BaCaAg4S4 (C2/m)

BaCaAg4S4 was built from CaAg2S2 (P-3m1; itself a constructed crystal) by replacing 50% of the Ca by Ba in an ordered pattern.

The geometry is from r2SCAN (our DFT code, 500 eV cutoff) under symmetry constraints. Single-point runs followed with the hybrid HSE06 (our DFT code). Values from PBEsol (our DFT code) follow a separate relaxation.

Computing times, on virtual CPUs of a shared AMD EPYC server
Method | k-points | One run
r2SCAN (our DFT code) | 6×6×6 | 2 min on 1 CPU
PBEsol (our DFT code) | 6×6×6 | 76 s on 1 CPU
r2SCAN+D3(BJ) (VASP) | 6×6×6 | not given
M06 (VASP) | 3×3×3 | not given
HSE06 (our DFT code) | 3×3×3 | 78 s on 1 CPU
One run is the wall time to compute the 10-atom cell from scratch, at fixed geometry with those k-points, plus any analysis of its bands, orbitals and charges, which differs between methods.

The formation energy's elemental references include the S8 molecule.

The crystal is monoclinic (C2/m). Its primitive cell in fractional coordinates:
a, b, c = 4.299, 7.455, 8.235 Å; α, β, γ = 116.76°, 105.13°, 90°
S 0.621 0.9382 0.2419
S 0.119 0.4632 0.2379
S 0.379 0.0618 0.7581
S 0.881 0.5368 0.7621
Ba 0 0 0
Ca 0.5 0.5 0
Ag 0.8095 0.1432 0.6191
Ag 0.3089 0.6426 0.6178
Ag 0.1905 0.8568 0.3809
Ag 0.6911 0.3574 0.3822

Property | Method and value
Band gap (eV) | r2SCAN gives 1.13, HSE06 gives 1.73, PBEsol gives 0.65
Formation energy (eV/atom) | r2SCAN gives −1.038, PBEsol gives −0.893
Volume per atom (Å³) | r2SCAN gives 22.53, PBEsol gives 21.44
Bulk modulus (GPa) | PBEsol gives 65

In r2SCAN the gap is direct in this ordered cell; the valence edge is mainly S p and Ag d; the conduction edge is mainly Ag s and S s. M06 typically makes a semiconductor's gap 0.5 eV too wide. The hybrid M06 in the program VASP disagrees on the band gap, giving 2.42 eV.

At 0 K, r2SCAN finds no imaginary vibration at the zone centre. Its r2SCAN energy of mixing from CaAg2S2 and BaAg2S2 in the P-3m1 structure is +23 meV/atom.